Relaxed structures from a DFT study of an O vacancy near the interface of Al2O3 on 4H-SiC(0001)

They can include metastable forms and reference structures, such as a clean host or a free molecule. Learned potentials proposed many of the starting structures, and made any amorphous part.

A periodic cell (Al50C75H4O80Si75, charge +2), relaxed in r2SCAN:
284
Lattice="11.0974 0 0 -0.4268 11.0892 0 0.2194 0.2714 24.2736" pbc="T T T"
C 8.195 0.807 0.105
C 4.263 4.444 0.142
C 0.062 0.111 0.233
C 10.333 3.084 0.24
C 7.319 3.745 0.207
C 6.499 6.658 0.211
C 3.445 7.52 0.22
C 0.451 8.196 0.219
C 8.704 8.914 0.226
C 5.613 9.638 0.177
C 2.58 10.499 0.24
C 5.171 1.522 0.278
C 2.21 2.342 0.403
C 1.297 5.247 0.399
C 9.464 5.977 0.422
Si 4.745 6.191 0.738
Si 6.493 0.279 0.787
Si 8.613 2.526 0.799
Si 5.597 3.275 0.814
Si 6.908 8.401 0.783
Si 9.015 10.687 0.83
Si 0.46 1.842 0.897
Si 7.735 5.448 0.903
Si 1.725 7.017 0.869
Si 3.936 9.217 0.862
Si 0.872 9.91 0.85
Si 3.493 1.081 0.967
Si 2.639 4.06 1.02
Si 9.919 7.694 0.991
Si 10.709 4.745 1.064
C 6.471 0.304 2.711
C 8.599 2.522 2.728
C 5.597 3.27 2.731
C 4.734 6.229 2.688
C 6.913 8.44 2.705
C 3.888 9.21 2.746
C 9.026 10.666 2.736
C 3.475 1.057 2.816
C 0.488 1.801 2.785
C 7.732 5.471 2.788
C 1.76 6.975 2.773
C 9.881 7.707 2.841
C 0.91 9.933 2.752
C 2.619 4.029 2.859
C 10.717 4.744 2.892
Si 5.185 7.951 3.344
Si 1.758 0.558 3.414
Si 9.866 1.3 3.394
Si 6.888 2.031 3.36
Si 3.912 2.787 3.433
Si 8.995 4.234 3.438
Si 6.014 4.996 3.378
Si 3.05 5.764 3.419
Si 8.159 7.203 3.411
Si 2.187 8.7 3.401
Si 10.299 9.443 3.412
Si 7.317 10.166 3.368
Si 4.346 10.913 3.402
Si 0.909 3.511 3.466
Si 0.064 6.481 3.463
C 1.759 0.551 5.306
C 9.865 1.295 5.298
C 6.875 2.027 5.276
C 3.897 2.773 5.32
C 0.909 3.506 5.341
C 9.002 4.241 5.326
C 6.012 4.995 5.284
C 3.042 5.744 5.314
C 0.057 6.473 5.342
C 8.154 7.21 5.308
C 5.174 7.951 5.268
C 2.188 8.691 5.304
C 10.297 9.438 5.306
C 7.309 10.162 5.279
C 4.327 10.904 5.3
Si 6.458 0.302 5.921
Si 3.467 1.043 5.93
Si 0.478 1.776 5.936
Si 8.573 2.515 5.928
Si 5.606 3.267 5.919
Si 2.618 4.011 5.941
Si 10.718 4.739 5.947
Si 7.721 5.482 5.926
Si 4.747 6.231 5.926
Si 9.864 7.71 5.936
Si 6.874 8.444 5.925
Si 3.898 9.181 5.928
Si 0.907 9.917 5.936
Si 9.01 10.661 5.925
Si 1.764 6.967 5.951
C 6.444 0.294 7.825
C 3.458 1.04 7.825
C 0.478 1.769 7.824
C 8.564 2.507 7.825
C 5.602 3.265 7.812
C 2.613 4.005 7.833
C 10.717 4.732 7.832
C 7.726 5.481 7.814
C 4.744 6.228 7.824
C 1.759 6.955 7.846
C 9.861 7.706 7.823
C 6.866 8.441 7.831
C 3.887 9.181 7.841
C 0.903 9.904 7.83
C 9.005 10.655 7.821
Si 5.169 1.538 8.437
Si 2.185 2.278 8.45
Si 10.28 2.993 8.428
Si 4.326 4.497 8.445
Si 9.434 5.977 8.441
Si 10.719 11.13 8.449
Si 8.141 0.777 8.46
Si 7.3 3.765 8.452
Si 1.327 5.227 8.469
Si 6.453 6.709 8.461
Si 3.465 7.456 8.472
Si 0.472 8.18 8.465
Si 8.575 8.934 8.461
Si 5.59 9.665 8.493
Si 2.598 10.41 8.474
C 5.157 1.545 10.321
C 10.261 2.967 10.304
C 4.324 4.49 10.348
C 9.442 5.975 10.316
C 10.719 11.116 10.349
C 8.122 0.758 10.389
C 2.182 2.288 10.368
C 7.299 3.767 10.376
C 1.319 5.21 10.391
C 6.458 6.697 10.354
C 3.455 7.455 10.384
C 0.475 8.163 10.377
C 8.574 8.934 10.359
C 5.575 9.659 10.439
C 2.579 10.42 10.404
Si 0.464 1.766 10.914
Si 8.553 2.491 10.888
Si 10.677 4.698 10.937
Si 6.393 0.311 11.014
Si 3.457 1.071 10.967
Si 5.594 3.258 10.951
Si 2.623 4.008 10.955
Si 7.762 5.503 10.997
Si 4.756 6.218 10.96
Si 1.752 6.928 10.98
Si 9.849 7.685 10.951
Si 6.876 8.406 11.033
Si 3.854 9.178 11.017
Si 0.871 9.88 11.002
Si 9.016 10.642 10.97
H 0.478 1.72 12.4
O 10.521 4.53 12.508
H 4.716 6.182 12.461
O 8.422 2.433 12.572
O 5.561 3.161 12.647
O 2.807 4.043 12.636
O 7.955 5.572 12.645
O 9.749 7.784 12.615
O 6.954 8.226 12.63
O 9.211 10.713 12.648
O 6.17 0.468 12.671
O 3.565 1.177 12.653
O 1.873 6.924 12.655
O 3.676 9.328 12.686
O 0.767 9.676 12.694
Al 8.12 7.26 13.543
Al 4.184 10.953 13.524
Al 3.957 2.911 13.612
Al 9.178 4.073 13.553
Al 6.856 2.265 13.684
Al 2.008 8.534 13.708
Al 10.192 9.241 13.695
Al 9.502 1.027 13.81
Al 2.582 5.526 13.857
O 10.247 2.57 14.232
O 7.901 0.966 14.613
O 7.628 3.676 14.608
O 1.175 4.795 14.649
O 8.755 8.715 14.646
O 4.91 1.818 14.744
O 2.562 10.198 14.688
O 3.885 4.388 14.806
O 9.511 5.398 14.775
O 2.925 7.152 14.771
O 1.904 1.838 14.888
Al 0.677 3.072 14.93
O 0.442 8.553 14.871
O 10.26 11.02 14.894
O 5.083 10.366 15.075
Al 1.089 11.244 15.07
O 7.362 6.781 15.193
Al 7.834 5.12 15.662
Al 6.539 11.143 15.731
Al 10.971 5.353 15.751
Al 3.783 9.626 16.039
Al 7.915 8.267 16.12
Al 4.628 1.435 16.465
O 11.075 3.684 16.46
Al 4.429 4.412 16.482
Al 3.129 7.133 16.492
Al 0.447 8.223 16.655
O 7.279 9.898 16.725
Al 9.959 10.615 16.665
O 6.264 4.467 16.766
O 0.637 10.909 16.818
O 6.379 1.351 16.899
O 0.763 6.478 16.879
O 4.611 8.091 16.879
O 2.276 8.714 16.869
O 3.37 11.071 17.049
O 9.811 8.825 17.087
O 9.024 5.218 17.16
O 3.266 5.577 17.306
O 4.245 2.873 17.424
Al 6.811 2.976 17.609
O 7.323 7.449 17.706
Al 10.067 3.735 17.9
Al 1.888 10.27 17.861
O 9.053 11.191 18.05
O 8.48 2.846 18.155
Al 5.684 7.872 18.31
Al 1.682 5.386 18.405
Al 8.576 6.384 18.365
O 0.63 8.958 18.622
Al 7.319 10.347 18.561
O 10.754 2.292 18.924
O 0.125 4.678 18.887
O 5.639 9.591 18.886
O 2.464 3.704 19.138
Al 9.962 8.917 19.099
Al 9.223 1.475 19.207
Al 4.01 2.821 19.334
O 9.81 7.156 19.331
O 5.963 3.455 19.389
O 2.567 10.27 19.436
O 7.502 0.828 19.471
O 4.842 1.164 19.579
O 5.375 6.533 19.572
O 8.227 9.236 19.578
O 8.091 5.399 19.718
O 1.799 6.613 19.743
Al 0.897 3.138 19.826
Al 4.304 10.419 19.752
Al 1.847 8.459 19.905
Al 6.415 5.143 20.008
Al 6.333 1.846 20.299
O 3.566 8.41 20.45
O 1.443 1.437 20.818
O 10.248 9.77 20.807
Al 9.47 6.2 20.889
O 9.615 1.191 21.059
Al 4.399 7.074 21.147
O 3.974 2.829 21.266
O 0.792 4.125 21.287
Al 11.17 0.366 21.383
Al 1.5 5.831 21.428
Al 8.563 9.183 21.388
O 4.571 10.413 21.523
O 3.399 5.64 21.617
O 8.331 7.364 21.644
O 1.419 9.008 21.572
O 11.017 6.832 21.694
O 7.24 2.333 21.765
O 6.487 5.16 21.805
O 5.809 7.948 21.861
O 7.345 10.39 21.938
Al 2.759 1.563 22.015
O 9.297 4.646 21.982
Al 3.045 9.488 22.099
Al 8.367 0.957 22.368
Al 7.688 3.964 22.527
Al 5.828 9.655 22.503
Al 3.773 4.165 22.585
Al 6.935 6.808 22.562
Al 0.05 8.444 22.589
Al 10.897 4.166 22.756
O 3.555 8.073 23.038
O 2.662 11.08 22.968
O 0.333 0.481 23.066
O 9.43 9.132 23.063
O 2.588 2.836 23.215
O 1.252 5.295 23.24
H 5.34 1.771 23.454
H 9.734 6.278 23.606

A periodic cell (Al50C75H4O80Si75, charge +2), relaxed in r2SCAN:
284
Lattice="11.0974 0 0 -0.4268 11.0892 0 0.2194 0.2714 24.2736" pbc="T T T"
C 8.174 0.783 0.108
C 4.236 4.425 0.131
C 10.313 3.064 0.224
C 7.294 3.725 0.207
C 6.471 6.641 0.213
C 3.42 7.499 0.216
C 0.422 8.189 0.19
C 8.667 8.897 0.248
C 5.585 9.616 0.17
C 0.046 0.087 0.267
C 5.149 1.503 0.273
C 2.563 10.47 0.254
C 2.186 2.318 0.401
C 1.277 5.221 0.376
C 9.443 5.962 0.417
Si 4.719 6.173 0.739
Si 6.471 0.256 0.786
Si 8.593 2.508 0.795
Si 5.574 3.258 0.812
Si 1.695 7.002 0.845
Si 6.882 8.383 0.79
Si 8.993 10.667 0.847
Si 0.438 1.826 0.903
Si 7.714 5.433 0.9
Si 3.914 9.193 0.867
Si 0.853 9.885 0.864
Si 3.473 1.06 0.971
Si 2.617 4.041 1.016
Si 9.899 7.681 0.985
Si 10.689 4.728 1.052
C 6.457 0.29 2.707
C 8.587 2.51 2.723
C 5.582 3.259 2.727
C 4.719 6.215 2.685
C 6.897 8.427 2.707
C 3.876 9.193 2.747
C 9.013 10.657 2.744
C 3.462 1.044 2.815
C 0.475 1.793 2.787
C 7.719 5.459 2.783
C 1.742 6.959 2.756
C 9.87 7.695 2.836
C 0.899 9.917 2.758
C 2.606 4.015 2.853
C 10.706 4.732 2.881
Si 5.173 7.937 3.346
Si 1.745 0.547 3.416
Si 9.854 1.292 3.399
Si 6.877 2.021 3.357
Si 3.901 2.777 3.432
Si 8.984 4.224 3.434
Si 6.003 4.985 3.377
Si 3.036 5.752 3.412
Si 8.149 7.193 3.408
Si 2.175 8.684 3.398
Si 10.288 9.431 3.414
Si 7.304 10.154 3.37
Si 4.334 10.899 3.401
Si 0.897 3.502 3.466
Si 0.052 6.47 3.457
C 1.753 0.549 5.306
C 9.861 1.294 5.3
C 6.873 2.024 5.273
C 3.895 2.77 5.316
C 0.904 3.504 5.34
C 8.999 4.237 5.322
C 6.01 4.989 5.281
C 3.037 5.739 5.307
C 0.052 6.467 5.336
C 8.152 7.204 5.303
C 5.17 7.943 5.265
C 2.183 8.683 5.297
C 10.292 9.433 5.304
C 7.304 10.156 5.277
C 4.322 10.898 5.294
Si 6.454 0.299 5.916
Si 3.465 1.041 5.927
Si 0.474 1.777 5.941
Si 8.571 2.514 5.934
Si 5.605 3.264 5.921
Si 2.616 4.007 5.939
Si 10.713 4.737 5.95
Si 7.719 5.478 5.926
Si 4.745 6.225 5.924
Si 1.759 6.962 5.946
Si 9.861 7.706 5.934
Si 6.872 8.437 5.922
Si 3.894 9.174 5.921
Si 0.904 9.913 5.931
Si 9.006 10.657 5.923
C 6.449 0.297 7.813
C 3.466 1.045 7.816
C 0.481 1.778 7.829
C 8.57 2.515 7.833
C 5.61 3.269 7.814
C 2.619 4.006 7.828
C 10.718 4.737 7.835
C 7.733 5.485 7.815
C 4.75 6.225 7.821
C 1.76 6.956 7.835
C 9.865 7.711 7.819
C 6.873 8.439 7.823
C 3.89 9.178 7.825
C 0.909 9.908 7.821
C 9.009 10.658 7.814
Si 5.179 1.542 8.435
Si 10.284 3.003 8.448
Si 4.33 4.497 8.449
Si 9.438 5.989 8.447
Si 10.724 11.136 8.441
Si 8.145 0.781 8.456
Si 2.194 2.28 8.451
Si 7.308 3.775 8.465
Si 1.334 5.229 8.461
Si 6.46 6.71 8.465
Si 3.468 7.452 8.459
Si 0.477 8.186 8.461
Si 8.58 8.938 8.458
Si 5.596 9.665 8.471
Si 2.609 10.415 8.458
C 5.18 1.553 10.315
C 10.271 2.991 10.341
C 9.457 6.005 10.321
C 10.732 11.13 10.331
C 8.131 0.768 10.373
C 2.203 2.289 10.367
C 7.315 3.791 10.395
C 4.331 4.492 10.355
C 1.336 5.217 10.371
C 6.472 6.704 10.362
C 3.46 7.448 10.364
C 0.488 8.182 10.373
C 8.583 8.95 10.356
C 5.586 9.659 10.396
C 2.606 10.429 10.376
Si 0.484 1.773 10.917
Si 8.551 2.499 10.905
Si 10.701 4.739 10.942
Si 6.404 0.302 11.004
Si 3.488 1.071 10.967
Si 5.61 3.266 10.955
Si 2.626 4.012 10.959
Si 7.791 5.532 11.033
Si 4.765 6.223 10.962
Si 1.755 6.931 10.973
Si 9.866 7.719 10.969
Si 6.878 8.423 11.016
Si 3.873 9.169 10.961
Si 0.9 9.907 10.976
Si 9.028 10.664 10.951
H 0.531 1.698 12.393
O 10.609 4.715 12.527
H 4.724 6.198 12.458
O 6.18 0.382 12.647
O 8.39 2.406 12.571
O 5.569 3.174 12.646
O 1.839 6.916 12.647
O 9.769 7.884 12.635
O 6.928 8.277 12.618
O 3.715 9.263 12.631
O 9.227 10.774 12.631
O 3.625 1.153 12.65
O 2.77 4.028 12.65
O 8.036 5.657 12.684
O 0.846 9.76 12.662
Al 4.242 10.87 13.511
Al 3.956 2.871 13.604
Al 9.317 4.198 13.605
Al 8.12 7.399 13.561
Al 2.143 8.55 13.623
Al 6.868 2.366 13.747
Al 10.134 9.409 13.689
Al 9.473 1.136 13.759
Al 2.547 5.442 13.921
O 10.292 2.681 14.054
O 7.907 1.057 14.643
O 7.714 3.767 14.596
O 8.727 8.856 14.627
O 2.74 10.159 14.631
O 2.907 7.129 14.722
O 1.94 1.656 14.784
O 5.013 1.908 14.752
O 3.892 4.377 14.786
O 10.646 0.173 14.894
O 1.243 4.566 14.932
O 0.469 9.041 14.878
Al 1.094 11 14.915
Al 0.668 2.836 14.978
O 9.728 5.305 14.999
O 5.17 10.375 15.092
O 7.559 6.823 15.232
Al 7.918 5.15 15.697
Al 6.614 11.153 15.755
Al 0.101 5.478 15.945
Al 3.864 9.618 16.059
Al 8.115 8.337 16.208
Al 4.671 1.464 16.437
O 10.819 2.42 16.537
Al 4.438 4.428 16.454
O 0.977 6.875 16.544
Al 2.871 7.168 16.475
Al 0.367 8.534 16.631
Al 10.637 0.658 16.678
O 6.245 4.461 16.747
O 7.325 9.937 16.806
O 0.709 10.96 16.783
O 6.399 1.37 16.916
O 4.526 8.027 16.864
O 2.303 8.879 16.86
O 9.709 8.456 17.14
O 3.473 11.104 17.063
O 8.9 5.049 17.258
O 3.253 5.57 17.284
O 4.212 2.883 17.427
Al 6.835 2.99 17.575
O 0.349 4.706 17.608
Al 10.041 3.57 17.729
O 7.288 7.412 17.736
Al 1.97 10.367 17.826
O 9.723 0.208 18.125
O 8.459 2.738 18.157
Al 5.634 7.811 18.247
Al 1.864 5.192 18.397
Al 8.556 6.348 18.367
O 0.587 8.988 18.587
Al 7.295 10.299 18.583
O 5.628 9.529 18.891
Al 9.926 8.813 18.978
O 10.64 2.645 19.201
O 2.396 3.587 19.181
Al 9.235 1.486 19.291
Al 4.044 2.772 19.315
O 5.953 3.423 19.389
O 9.818 7.053 19.378
O 2.55 10.285 19.441
O 7.538 0.761 19.5
O 5.33 6.461 19.54
O 4.865 1.131 19.592
O 8.278 9.245 19.576
O 1.689 6.485 19.666
Al 4.296 10.384 19.722
O 8.064 5.387 19.758
Al 1.798 8.415 19.824
Al 6.396 5.111 20.006
Al 1.006 2.884 20.068
Al 6.37 1.812 20.265
O 3.512 8.317 20.357
O 1.444 1.328 20.881
Al 9.4 6.189 20.933
O 10.264 9.643 20.93
O 9.633 1.105 21.108
Al 4.381 7.018 21.07
O 0.681 4.191 21.176
O 3.918 2.793 21.252
Al 1.455 5.851 21.417
Al 8.537 9.154 21.394
O 1.423 8.915 21.523
O 4.526 10.332 21.492
Al 10.717 11.322 21.457
O 3.353 5.61 21.573
O 7.245 2.3 21.75
O 10.972 6.801 21.731
O 8.276 7.357 21.669
O 6.438 5.124 21.809
O 5.756 7.9 21.833
O 7.297 10.353 21.925
O 9.248 4.635 22.003
Al 2.812 1.477 22.062
Al 3.021 9.414 22.063
Al 8.335 0.907 22.383
Al 7.648 3.937 22.532
Al -0.01 8.469 22.532
Al 5.785 9.604 22.495
Al 3.726 4.152 22.578
Al 6.876 6.777 22.567
Al 10.853 4.179 22.742
O 3.535 8.043 23.036
O 2.668 11.005 22.977
O 0.377 0.442 23.104
O 9.366 9.134 23.095
O 2.565 2.788 23.205
O 1.263 5.224 23.207
H 5.328 1.756 23.448
H 9.713 6.277 23.603

A periodic cell (Al50C75H4O80Si75), relaxed in r2SCAN:
284
Lattice="11.0974 0 0 -0.4268 11.0892 0 0.2194 0.2714 24.2736" pbc="T T T"
C 8.203 0.783 0.147
C 4.275 4.426 0.135
C 0.013 0.11 0.216
C 10.351 3.083 0.206
C 7.335 3.721 0.214
C 6.519 6.644 0.2
C 3.493 7.498 0.216
C 0.465 8.182 0.162
C 5.63 9.61 0.238
C 5.187 1.482 0.262
C 2.235 2.288 0.349
C 8.708 8.895 0.256
C 2.654 10.324 0.255
C 1.324 5.224 0.4
C 9.48 5.961 0.415
Si 4.765 6.173 0.726
Si 6.51 0.253 0.793
Si 8.63 2.501 0.791
Si 5.603 3.237 0.788
Si 1.754 7.007 0.828
Si 6.92 8.384 0.804
Si 0.92 9.899 0.786
Si 3.491 0.944 0.859
Si 0.471 1.825 0.852
Si 7.75 5.428 0.888
Si 3.943 9.182 0.938
Si 9.012 10.665 0.88
Si 2.657 4.01 1.002
Si 10.725 4.728 1.043
Si 9.944 7.682 0.963
C 6.477 0.281 2.728
C 8.615 2.504 2.731
C 5.607 3.242 2.72
C 4.752 6.202 2.69
C 6.923 8.41 2.732
C 0.897 9.912 2.732
C 3.482 1.02 2.765
C 0.498 1.78 2.761
C 2.631 3.997 2.846
C 7.744 5.45 2.784
C 1.774 6.958 2.755
C 9.899 7.684 2.831
C 3.921 9.161 2.813
C 9.021 10.639 2.774
C 10.731 4.724 2.881
Si 1.77 0.531 3.379
Si 9.879 1.278 3.387
Si 6.898 2.007 3.35
Si 3.919 2.741 3.398
Si 0.92 3.485 3.445
Si 9.008 4.215 3.425
Si 6.024 4.967 3.364
Si 3.062 5.739 3.396
Si 0.081 6.463 3.443
Si 8.177 7.181 3.404
Si 5.202 7.917 3.369
Si 2.194 8.685 3.388
Si 10.31 9.421 3.407
Si 7.316 10.141 3.382
Si 4.348 10.889 3.397
C 1.766 0.532 5.292
C 9.875 1.278 5.298
C 6.885 2.009 5.276
C 3.904 2.748 5.303
C 0.916 3.486 5.33
C 9.012 4.224 5.322
C 6.022 4.972 5.281
C 3.05 5.724 5.304
C 0.067 6.454 5.334
C 8.167 7.189 5.31
C 5.188 7.923 5.292
C 2.19 8.673 5.305
C 10.303 9.417 5.311
C 7.311 10.142 5.296
C 4.331 10.889 5.306
Si 6.461 0.285 5.92
Si 3.471 1.025 5.919
Si 0.487 1.757 5.924
Si 8.582 2.497 5.92
Si 5.61 3.245 5.904
Si 2.626 3.99 5.922
Si 10.727 4.722 5.934
Si 7.73 5.463 5.917
Si 4.756 6.207 5.922
Si 1.772 6.95 5.94
Si 9.874 7.691 5.93
Si 6.885 8.422 5.931
Si 3.904 9.162 5.922
Si 0.913 9.901 5.928
Si 9.017 10.642 5.921
C 6.448 0.28 7.83
C 3.461 1.028 7.821
C 0.483 1.755 7.821
C 8.57 2.493 7.822
C 5.604 3.249 7.804
C 2.617 3.991 7.823
C 10.722 4.718 7.827
C 7.731 5.466 7.811
C 4.748 6.211 7.824
C 1.765 6.941 7.841
C 9.868 7.692 7.823
C 6.876 8.426 7.839
C 3.892 9.167 7.843
C 0.908 9.893 7.83
C 9.011 10.642 7.825
Si 5.171 1.525 8.432
Si 2.189 2.266 8.443
Si 10.284 2.98 8.423
Si 7.302 3.75 8.44
Si 4.328 4.482 8.437
Si 9.44 5.965 8.436
Si 10.723 11.118 8.449
Si 8.146 0.764 8.461
Si 1.332 5.214 8.461
Si 6.457 6.695 8.458
Si 3.47 7.443 8.467
Si 0.477 8.167 8.461
Si 8.583 8.92 8.465
Si 5.596 9.649 8.495
Si 2.603 10.399 8.471
C 5.157 1.537 10.317
C 10.261 2.96 10.303
C 4.323 4.481 10.34
C 9.444 5.97 10.314
C 8.124 0.75 10.393
C 2.183 2.282 10.364
C 7.297 3.757 10.361
C 1.32 5.205 10.386
C 6.46 6.687 10.353
C 3.459 7.447 10.382
C 0.477 8.155 10.375
C 8.581 8.926 10.365
C 5.583 9.645 10.447
C 2.583 10.414 10.402
C 10.719 11.109 10.352
Si 0.465 1.759 10.912
Si 8.548 2.486 10.887
Si 5.593 3.251 10.943
Si 10.677 4.692 10.934
Si 6.392 0.302 11.016
Si 3.458 1.067 10.966
Si 2.622 4.004 10.952
Si 7.762 5.49 10.982
Si 4.758 6.208 10.954
Si 1.755 6.924 10.979
Si 9.854 7.68 10.963
Si 6.888 8.39 11.047
Si 3.857 9.172 11.018
Si 0.873 9.872 11.003
Si 9.017 10.635 10.981
H 0.483 1.717 12.398
O 10.513 4.535 12.505
H 4.719 6.171 12.454
O 8.399 2.45 12.564
O 5.556 3.173 12.637
O 2.802 4.055 12.63
O 7.95 5.543 12.628
O 9.755 7.784 12.628
O 6.991 8.192 12.64
O 6.155 0.46 12.666
O 3.563 1.188 12.651
O 1.878 6.934 12.65
O 3.675 9.329 12.686
O 0.771 9.674 12.684
O 9.196 10.707 12.662
Al 9.145 4.109 13.541
Al 4.171 10.958 13.526
Al 3.947 2.94 13.612
Al 8.149 7.208 13.582
Al 6.844 2.291 13.698
Al 2.009 8.561 13.708
Al 10.177 9.23 13.743
Al 9.499 1.032 13.823
Al 2.587 5.562 13.861
O 10.235 2.585 14.204
O 7.89 0.989 14.605
O 7.625 3.704 14.603
O 1.153 4.856 14.617
O 4.921 1.878 14.739
O 9.458 5.504 14.721
O 8.753 8.638 14.718
O 2.567 10.262 14.67
O 3.877 4.426 14.794
O 2.951 7.2 14.753
O 1.888 1.91 14.871
Al 0.645 3.137 14.91
O 0.452 8.565 14.861
O 10.273 11.018 14.887
Al 1.529 0.221 15.088
O 5.082 10.421 15.075
O 7.226 6.772 15.175
Al 7.777 5.146 15.678
Al 10.937 5.446 15.708
Al 6.541 11.191 15.758
Al 7.702 8.258 16.115
Al 3.788 9.704 16.064
O 10.983 3.777 16.385
Al 4.635 1.493 16.462
Al 4.438 4.473 16.473
Al 3.177 7.221 16.477
O 6.258 4.491 16.742
Al 0.473 8.267 16.66
O 7.269 9.926 16.71
Al 9.987 10.641 16.681
O 0.781 6.529 16.833
O 2.281 8.785 16.832
O 0.662 10.988 16.828
O 6.37 1.395 16.893
O 4.622 8.21 16.905
O 3.355 11.153 17.039
O 8.974 5.339 17.122
O 9.921 8.905 17.156
O 3.307 5.663 17.262
O 4.271 2.929 17.422
Al 6.789 3.011 17.631
O 7.222 7.538 17.767
O 9.443 0.225 17.938
Al 10.01 3.839 17.855
Al 1.898 10.327 17.888
O 8.454 2.931 18.106
Al 1.709 5.463 18.372
Al 8.505 6.472 18.37
Al 5.488 7.98 18.526
Al 7.397 10.397 18.569
O 0.732 8.989 18.663
O 10.712 2.439 18.816
O 0.118 4.792 18.793
O 2.466 3.817 19.039
O 5.741 9.737 18.967
Al 9.278 1.52 19.184
Al 10.1 8.886 19.164
Al 4.027 2.924 19.321
O 9.807 7.161 19.313
O 7.558 0.898 19.434
O 5.996 3.462 19.387
O 2.597 10.32 19.449
O 5.437 6.455 19.616
O 8.425 9.395 19.615
O 4.855 1.21 19.711
Al 0.847 3.303 19.73
O 8.134 5.391 19.698
O 1.842 6.67 19.7
O 3.888 8.328 19.844
Al 2.063 8.506 19.874
Al 4.307 10.419 19.876
Al 6.47 5.12 20.049
Al 6.417 1.859 20.317
O 1.295 1.795 20.629
O 9.754 1.027 20.942
Al 9.473 6.189 20.867
O 10.47 9.604 21
Al 4.392 7.188 21.112
O 3.91 3.04 21.179
O 0.802 4.297 21.212
Al 0.378 0.379 21.434
Al 1.512 5.987 21.407
Al 8.604 9.206 21.438
O 8.33 7.371 21.596
O 1.744 8.645 21.615
Al 2.667 1.771 21.728
O 3.393 5.792 21.651
O 10.982 6.821 21.688
O 4.396 10.365 21.67
O 7.383 2.316 21.756
O 6.554 5.136 21.832
O 5.84 7.972 21.814
O 9.326 4.641 21.972
O 7.33 10.384 21.969
O 1.777 11.195 22.021
Al 8.617 0.879 22.391
Al 7.744 3.933 22.538
Al 6.946 6.816 22.535
Al 0.091 8.467 22.454
Al 3.708 4.272 22.576
Al 5.757 9.639 22.561
Al 2.829 9.846 22.616
Al 10.949 4.211 22.71
O 10.907 0.559 23.093
O 3.708 8.22 23.077
O 9.395 9.077 23.111
O 2.615 2.82 23.163
O 1.317 5.288 23.232
H 5.396 1.725 23.435
H 9.75 6.273 23.6
